Relaxed surfaces of LuTaTiO6 (Pnc2)

Miller indices refer to the conventional cell with roughly a = 5.1 Å, b = 14.5 Å, c = 5.6 Å. A slab's termination, or an adsorbate's site, needn't be the most stable one. Unless it was free, the lattice is the bulk crystal's, which may come from another functional.

A (001) slab (8 Lu, 48 O, 8 Ta and 8 Ti atoms), relaxed in r2SCAN with the first 28 atoms held:
72
Lattice="5.1397 0 0 0 14.534 0 0 0 25.5576" pbc="T T F"
O 3.138 3.752 10.78
O 2.002 10.782 10.78
Ta 4.798 4.827 11.017
Ta 0.341 9.707 11.017
Lu 0 0 11.293
Lu 2.57 7.267 11.533
Ti 2.245 2.383 11.75
Ti 2.895 12.151 11.75
O 0.547 3.48 12.07
O 4.593 11.054 12.07
O 4.271 6.053 12.298
O 0.868 8.481 12.298
O 3.721 1.346 12.403
O 1.418 13.189 12.403
O 1.154 1.324 13.154
O 3.986 13.21 13.154
O 1.698 6.027 13.289
O 3.442 8.507 13.289
O 3.138 3.515 13.547
O 2.002 11.019 13.547
Ta 4.798 2.44 13.785
Ta 0.341 12.094 13.785
Lu 0 7.267 14.06
Lu 2.57 0 14.3
Ti 2.245 4.884 14.517
Ti 2.895 9.65 14.517
O 0.547 3.787 14.837
O 4.593 10.747 14.837
O 1.113 1.395 7.568
O 4.027 13.139 7.568
O 1.481 5.856 7.758
O 3.659 8.678 7.758
O 3.479 3.5 7.876
O 1.661 11.034 7.876
Ta 4.98 2.423 8.412
Ta 0.159 12.111 8.412
Lu 0 7.267 8.666
Lu 2.57 0 8.795
Ti 2.322 4.807 8.844
Ti 2.817 9.727 8.844
O 0.734 3.717 9.392
O 4.405 10.817 9.392
O 4.213 1.171 9.511
O 3.753 5.87 9.527
O 1.386 8.664 9.527
O 0.927 13.363 9.511
O 1.137 5.97 10.357
O 4.003 8.564 10.357
O 1.663 1.249 10.479
O 3.477 13.285 10.479
O 4.257 1.204 15.027
O 0.882 13.33 15.027
O 3.702 5.924 15.136
O 1.438 8.61 15.136
O 1.145 5.932 15.944
O 3.995 8.602 15.944
O 1.643 1.192 16.047
O 3.497 13.342 16.047
O 3.304 3.666 16.214
O 1.836 10.868 16.214
Ta 4.887 4.733 16.69
Ta 0.253 9.801 16.69
Lu 0 0 16.826
Lu 2.57 7.267 16.848
Ti 2.433 2.354 17.156
Ti 2.707 12.18 17.156
O 0.879 3.567 17.638
O 4.261 10.967 17.638
O 4.027 5.915 17.801
O 1.113 8.619 17.801
O 3.708 1.379 17.874
O 1.432 13.155 17.874

A (010) slab (4 Lu, 24 O, 4 Ta and 4 Ti atoms), relaxed in r2SCAN:
36
Lattice="5.1397 0 0 0 5.5343 0 0 0 29.537" pbc="T T F"
O 0.633 2.318 7.663
O 3.135 3.21 7.661
Ta 4.629 3.481 8.707
Ti 2.046 1.998 8.785
O 1.73 0.481 9.727
O 4.314 5.059 9.712
O 3.728 2.383 9.948
O 1.148 3.089 9.984
Lu 0.095 1.159 11.111
Lu 2.66 4.381 11.097
O 3.485 0.537 12.321
O 0.912 4.967 12.299
O 3.922 3.204 12.529
O 1.357 2.263 12.563
Ti 2.905 1.731 13.524
Ta 0.352 3.721 13.574
O 4.611 2.039 14.631
O 2.022 3.495 14.662
O 2.022 0.727 14.875
O 4.611 4.806 14.906
Ta 0.352 0.954 15.963
Ti 2.905 4.498 16.013
O 3.922 0.437 17.008
O 1.357 5.031 16.974
O 0.912 2.2 17.238
O 3.485 3.304 17.216
Lu 2.66 1.613 18.44
Lu 0.095 3.926 18.426
O 1.148 0.322 19.553
O 3.728 5.15 19.589
O 4.314 2.291 19.825
O 1.73 3.248 19.81
Ta 4.629 0.713 20.83
Ti 2.046 4.765 20.753
O 3.135 0.443 21.876
O 0.633 5.085 21.874

A (011) slab (8 Lu, 48 O, 8 Ta and 8 Ti atoms), relaxed in r2SCAN with the first 24 atoms held:
72
Lattice="5.1397 0 0 0 15.5521 0 0 0 25.5314" pbc="T T F"
O 1.154 5.679 10.992
O 3.986 13.455 10.992
Lu 2.57 7.324 11.592
Lu 2.57 15.1 11.592
O 4.271 0.955 11.875
O 0.868 8.731 11.875
Ta 4.798 4.86 11.978
Ta 0.341 12.636 11.978
O 3.138 3.771 12.139
O 2.002 11.547 12.139
O 4.271 6.461 12.739
O 0.868 14.237 12.739
O 1.698 1.331 12.792
O 3.442 9.107 12.792
O 0.547 3.976 13.441
O 4.593 11.752 13.441
Ti 2.245 2.836 13.533
Ti 2.895 10.612 13.533
O 1.698 6.79 13.674
O 3.442 14.566 13.674
Lu 0 0.447 13.954
Lu 0 8.223 13.954
O 3.721 2.099 14.512
O 1.418 9.875 14.512
O 3.807 7.247 7.639
O 1.332 15.023 7.639
O 0.524 1.988 8.471
O 1.503 4.784 8.53
O 4.616 9.764 8.471
O 3.636 12.56 8.53
Ti 1.921 0.807 8.572
Ti 3.219 8.583 8.572
Lu 0.071 6.304 8.963
Lu 5.069 14.08 8.963
O 3.613 0.108 9.343
O 1.526 7.884 9.343
O 3.048 2.552 9.54
O 2.091 10.328 9.54
Ti 2.154 4.177 9.997
Ti 2.986 11.953 9.997
Ta 4.696 1.719 10.149
Ta 0.444 9.495 10.149
O 1.037 0.255 10.155
O 4.103 8.031 10.155
O 3.728 5.322 10.254
O 1.411 13.098 10.254
O 0.507 3.278 10.816
O 4.633 11.054 10.816
O 3.118 4.542 14.748
O 2.022 12.318 14.748
Ti 2.14 6.064 15.248
Ti 2.999 13.841 15.248
O 1.15 2.4 15.301
O 3.99 10.176 15.301
O 3.623 7.446 15.395
O 1.517 15.222 15.395
Ta 4.74 3.617 15.459
Ta 0.4 11.393 15.459
O 0.516 5.234 16.04
O 4.624 13.01 16.04
O 1.078 7.641 16.198
O 4.062 15.417 16.198
Lu 2.651 1.457 16.556
Lu 2.489 9.233 16.556
O 4.092 2.94 17.021
Ta 4.501 6.861 16.975
O 1.048 10.716 17.021
Ta 0.638 14.637 16.975
O 3.121 5.683 17.138
O 2.018 13.459 17.138
O 1.246 0.52 17.936
O 3.893 8.296 17.936

A (131) slab (16 Lu, 96 O, 16 Ta and 16 Ti atoms), relaxed in r2SCAN with the first 59 atoms held:
144
Lattice="7.5528 0 0 2.9398 18.409 0 0 0 27.5887" pbc="T T F"
O 5.008 3.851 11.603
O 2.411 13.052 11.744
O 8.037 9.688 11.758
Ta 3.89 14.342 11.903
Ta 9.416 17.383 11.882
O 2.698 0.367 12.045
O 9.582 15.48 12.134
Lu 4.418 1.787 12.238
Lu 5.888 10.991 12.238
Ta 1.956 4.831 12.298
Ta 7.481 7.871 12.277
Ti 8.192 13.984 12.271
Ti 6.165 17.114 12.32
Lu 0.817 1.687 12.367
O 6.177 6.375 12.45
Lu 2.287 10.891 12.367
O 2.536 3.091 12.539
Ti 6.28 4.487 12.647
Ti 4.253 7.618 12.696
O 5.736 8.828 12.829
O 7.666 12.228 12.84
O 3.16 18.052 13.017
O 2.98 8.787 13.054
O 6.874 15.068 13.107
O 7.936 17.855 13.093
O 3.331 5.854 13.176
O 6.567 2.574 13.383
O 4.167 11.529 13.567
O 8.205 5.032 13.791
O 4.057 14.567 13.809
O 8.061 8.067 14.022
O 5.639 16.996 14.161
O 8.902 13.725 14.448
O 4.266 1.748 14.481
O 5.359 4.456 14.475
O 9.243 10.765 14.508
O 1.51 1.54 14.576
O 4.539 7.377 14.731
O 6.466 10.74 14.718
Ta 7.946 12.031 14.876
Ta 5.918 15.071 14.855
O 9.693 16.464 15.018
O 6.085 13.169 15.108
Ta 3.983 5.56 15.25
Lu 2.39 8.68 15.211
Ti 4.695 11.672 15.245
Lu 3.86 17.884 15.211
Ta 6.011 2.519 15.271
Lu 6.342 8.58 15.34
Ti 2.667 14.803 15.293
Lu 7.812 17.784 15.34
O 2.68 4.063 15.423
O 6.591 0.779 15.512
Ti 2.783 2.176 15.621
Ti 8.308 5.306 15.669
O 2.238 6.516 15.803
O 4.169 9.917 15.813
O 7.036 6.475 16.028
O 7.215 15.741 15.991
O 3.572 16.125 7.543
O 0.553 0.744 8.088
O 2.46 2.989 8.154
O 3.657 6.481 8.443
O 8.3 18.169 8.403
O 4.712 8.971 8.532
O 8.58 15.158 8.543
O 8.462 6.012 8.573
O 3.91 11.934 8.638
O 5.934 15.285 8.791
O 6.193 2.681 8.899
O 5.684 17.792 8.872
Ta 2.23 1.325 8.986
Ti 4.187 16.372 9.015
Ta 7.43 16.549 8.986
Ti 6.651 0.842 9.175
Lu 7.88 4.015 9.298
O 5.942 5.449 9.306
Ta 5.205 7.173 9.347
O 1.969 8.776 9.264
Ta 3.473 10.203 9.274
Lu 4.303 3.783 9.411
Lu 9.51 13.413 9.398
Ti 2.126 6.721 9.516
Lu 5.638 13.255 9.485
O 9.213 11.178 9.712
Ti 7.826 9.845 9.889
O 6.54 11.078 9.896
O 3.714 14.467 9.861
O 3.726 1.845 10.105
O 6.802 8.191 10.114
O 2.784 17.345 10.119
O 0.954 1.948 10.223
O 2.522 4.906 10.388
O 7.661 13.699 10.576
O 4.115 7.318 10.838
O 7.55 16.747 10.842
O 3.994 10.35 11.025
O 6.185 0.862 11.144
O 7.746 4.177 11.458
O 1.294 6.843 11.456
O 5.175 13.006 11.538
O 4.856 15.987 11.555
O 7.386 3.587 16.003
O 3.428 12.641 16.11
O 4.45 15.435 16.093
O 3.074 0.284 16.36
O 8.22 9.15 16.495
O 4.684 2.849 16.71
O 8.193 12.23 16.751
O 4.537 5.9 16.984
O 9.68 14.628 17.118
O 3.738 17.707 17.335
O 1.841 2.174 17.425
O 5.482 11.363 17.544
O 8.475 17.716 17.463
O 0.949 5.047 17.664
O 5.706 8.44 17.667
Ta 4.41 9.794 17.698
O 2.993 8.411 17.809
Ta 2.576 12.823 18.016
Lu 6.612 6.306 18.084
Lu 2.63 6.186 18.184
Lu 7.961 15.771 18.18
Ti 8.65 9.25 18.258
O 2.833 10.857 18.347
Ti 7.079 12.375 18.278
O 6.448 14.029 18.251
Lu 4.229 15.688 18.297
Ta 2.601 0.378 18.353
O 6.591 1.751 18.547
Ta 7.966 3.146 18.469
Ti 9.947 18.219 18.502
Ti 4.729 3.111 18.559
O 6.263 4.279 18.721
O 6.027 16.892 18.661
O 3.608 4.418 18.948
O 8.299 7.529 18.856
O 7.616 10.521 18.955
O 3.835 13.646 18.985
O 3.912 1.461 19.121
O 8.654 13.034 19.15
O 9.873 16.517 19.25
O 1.145 0.431 19.488
O 1.06 3.393 20.046
